Relaxed point defects in ScHS2 (Cmc21)

Each is one defect in a periodic cell, named by the atoms that it adds and removes. Nearby atoms may have rearranged, and its site needn't be the most stable one. Unless it was free, the lattice is the bulk crystal's, which may come from another functional.

Sc in place of one S atom (H12S23Sc13, charge +3), loosely relaxed in r2SCAN+rVV10:
48
Lattice="0 0 10.1733 -11.2335 0 0 -5.6168 -8.2974 5.0867" pbc="T T T"
H -9.412 -0.778 1.487
H -1.883 -0.781 1.486
S -5.643 -1.302 2.224
Sc -11.25 -3.003 2.526
Sc -7.608 -3.06 2.565
Sc -3.66 -3.069 2.565
S -9.39 -1.238 2.763
S -1.914 -1.24 2.763
S -11.206 -7.151 4.606
Sc -5.599 -5.278 4.988
Sc -13.127 -5.185 5.024
Sc -9.308 -5.206 5.028
S -7.462 -3.383 5.048
S -3.752 -3.381 5.049
S -14.915 -7.011 5.095
S -7.477 -7.019 5.086
S -11.216 -3.457 5.063
H -9.268 -1.078 6.316
H -2.041 -1.071 6.318
H -11.274 -8.267 7.472
Sc -7.51 -3.3 7.513
Sc -3.733 -3.316 7.518
S -5.625 -5.074 7.57
S -13.073 -5.03 7.595
S -9.399 -5.03 7.596
Sc -11.244 -3.078 7.581
S -9.245 -1.394 7.629
S -2.047 -1.391 7.63
H -5.619 -2.153 7.932
H -7.466 -7.262 9.071
H -14.943 -7.249 9.065
H -11.21 -7.437 9.348
Sc -5.617 -1.466 9.848
Sc -5.604 -5.201 10.148
Sc -13.028 -5.125 10.145
Sc -9.411 -5.138 10.147
S -11.22 -3.261 10.133
S -7.449 -3.164 10.091
S -3.783 -3.16 10.094
S -14.914 -6.829 10.355
S -7.498 -6.836 10.359
S -11.22 -6.885 10.575
S -5.633 -4.744 12.65
S -13.125 -4.849 12.665
S -9.365 -4.847 12.669
H -11.197 -7.06 13.417
H -14.896 -7.391 13.967
H -7.496 -7.413 13.961

Sc in place of one S atom (H12S23Sc13, charge +2, atomic moments summing to 0.6 μB), loosely relaxed in r2SCAN+rVV10:
48
Lattice="0 0 10.1733 -11.2335 0 0 -5.6168 -8.2974 5.0867" pbc="T T T"
H -9.4 -0.811 1.459
H -1.865 -0.814 1.45
S -5.651 -1.324 2.222
Sc -7.576 -3.084 2.544
Sc -3.666 -3.106 2.546
Sc -11.239 -3.033 2.537
H -5.824 -0.027 2.511
S -9.369 -1.259 2.738
S -1.904 -1.266 2.726
S -11.209 -7.139 4.655
Sc -9.324 -5.187 5.036
Sc -5.6 -5.236 4.997
Sc -13.148 -5.141 5.036
S -7.473 -3.361 5.039
S -14.929 -6.984 5.09
S -7.478 -6.992 5.09
S -11.212 -3.413 5.07
S -3.775 -3.342 5.052
H -9.292 -1.083 6.315
H -2.042 -1.076 6.344
Sc -7.478 -3.271 7.512
Sc -3.726 -3.34 7.54
S -13.03 -5.054 7.593
S -5.627 -5.092 7.568
S -9.385 -5.023 7.597
Sc -11.24 -3.107 7.595
S -9.259 -1.396 7.628
S -2.034 -1.402 7.653
H -5.642 -2.153 7.898
H -7.485 -7.267 9.049
H -14.923 -7.248 9.041
H -11.166 -7.376 9.319
Sc -5.545 -1.483 9.831
Sc -5.61 -5.205 10.139
Sc -13.065 -5.075 10.147
Sc -9.417 -5.11 10.142
S -11.215 -3.228 10.143
S -7.431 -3.175 10.085
S -3.76 -3.213 10.103
S -14.917 -6.84 10.333
S -7.515 -6.842 10.336
S -11.227 -6.851 10.555
S -5.625 -4.8 12.648
S -13.087 -4.873 12.679
S -9.356 -4.865 12.669
H -11.214 -7.035 13.468
H -14.9 -7.361 13.963
H -7.496 -7.381 13.965

H in place of one S atom (H13S23Sc12, charge +1), loosely relaxed in r2SCAN+rVV10:
48
Lattice="0 0 10.1733 -11.2335 0 0 -5.6168 -8.2974 5.0867" pbc="T T T"
H -5.671 -0.9 1.342
H -9.401 -0.846 1.412
H -1.908 -0.829 1.415
Sc -7.51 -3.053 2.526
Sc -11.26 -3.049 2.529
Sc -3.779 -3.042 2.531
S -5.669 -1.257 2.644
S -9.404 -1.288 2.69
S -1.919 -1.285 2.689
S -11.24 -6.982 4.919
Sc -13.1 -5.158 5.049
Sc -9.38 -5.185 5.038
Sc -5.622 -5.125 5.066
S -11.231 -3.329 5.09
S -7.508 -3.301 5.112
S -3.747 -3.287 5.114
S -14.977 -6.907 5.163
S -7.462 -6.918 5.165
H -9.346 -1.106 6.408
H -1.924 -1.061 6.42
H -5.27 -1.602 7.243
S -9.437 -5.059 7.628
S -13.06 -5.039 7.632
S -5.628 -4.903 7.626
Sc -7.667 -3.349 7.619
Sc -3.614 -3.316 7.631
Sc -11.25 -3.124 7.63
S -9.309 -1.393 7.724
S -1.959 -1.38 7.73
H -5.371 -1.65 8.038
H -14.962 -7.359 9.061
H -7.462 -7.381 9.059
H -11.243 -7.468 9.189
S -7.5 -3.295 10.135
S -3.746 -3.282 10.144
Sc -13.09 -5.164 10.212
Sc -9.382 -5.188 10.213
Sc -5.614 -5.137 10.19
S -11.23 -3.319 10.166
S -14.967 -6.905 10.338
S -7.459 -6.912 10.331
S -11.232 -6.965 10.45
S -13.153 -4.872 12.718
S -9.367 -4.886 12.711
S -5.639 -4.875 12.715
H -11.252 -6.924 13.757
H -14.976 -7.265 14.034
H -7.444 -7.304 14.044

H in place of one Sc atom (H13S24Sc11, charge -2), loosely relaxed in r2SCAN+rVV10:
48
Lattice="0 0 10.1733 -11.2335 0 0 -5.6168 -8.2974 5.0867" pbc="T T T"
H -1.842 -1.148 1.195
H -5.619 -0.885 1.435
H -9.385 -0.709 1.463
Sc -11.246 -3.088 2.541
S -1.931 -1.326 2.528
Sc -3.804 -3.205 2.608
Sc -7.448 -3.14 2.568
S -9.382 -1.334 2.674
S -5.629 -1.323 2.712
H -6.459 -6.153 4.292
S -7.338 -6.804 5.114
Sc -13.167 -5.191 5.091
Sc -9.341 -4.958 5.068
S -11.255 -3.265 5.09
S -7.57 -3.208 5.074
S -3.562 -3.215 5.082
S -14.802 -7.032 5.186
S -11.068 -6.872 5.201
H -9.423 -0.967 6.469
H -5.643 -0.921 6.467
H -1.902 -0.873 6.564
S -13.094 -4.967 7.642
S -9.387 -4.967 7.623
Sc -7.439 -3.194 7.562
Sc -3.816 -3.217 7.557
Sc -11.254 -3.121 7.625
S -5.629 -4.951 7.651
S -5.638 -1.351 7.745
S -9.389 -1.384 7.75
S -1.934 -1.372 7.817
H -14.912 -7.313 9.023
H -7.482 -7.276 8.971
H -11.184 -7.35 9.053
Sc -13.117 -5.086 10.186
Sc -9.327 -5.075 10.167
Sc -5.607 -5.039 10.161
S -11.214 -3.281 10.172
S -3.704 -3.266 10.177
S -7.523 -3.247 10.163
S -14.949 -6.881 10.304
S -11.194 -6.864 10.315
S -7.464 -6.89 10.266
S -13.082 -4.947 12.722
S -9.378 -4.922 12.708
S -5.643 -4.911 12.668
H -11.102 -7.331 14.104
H -14.383 -7.643 14.23
H -7.733 -7.656 14.3
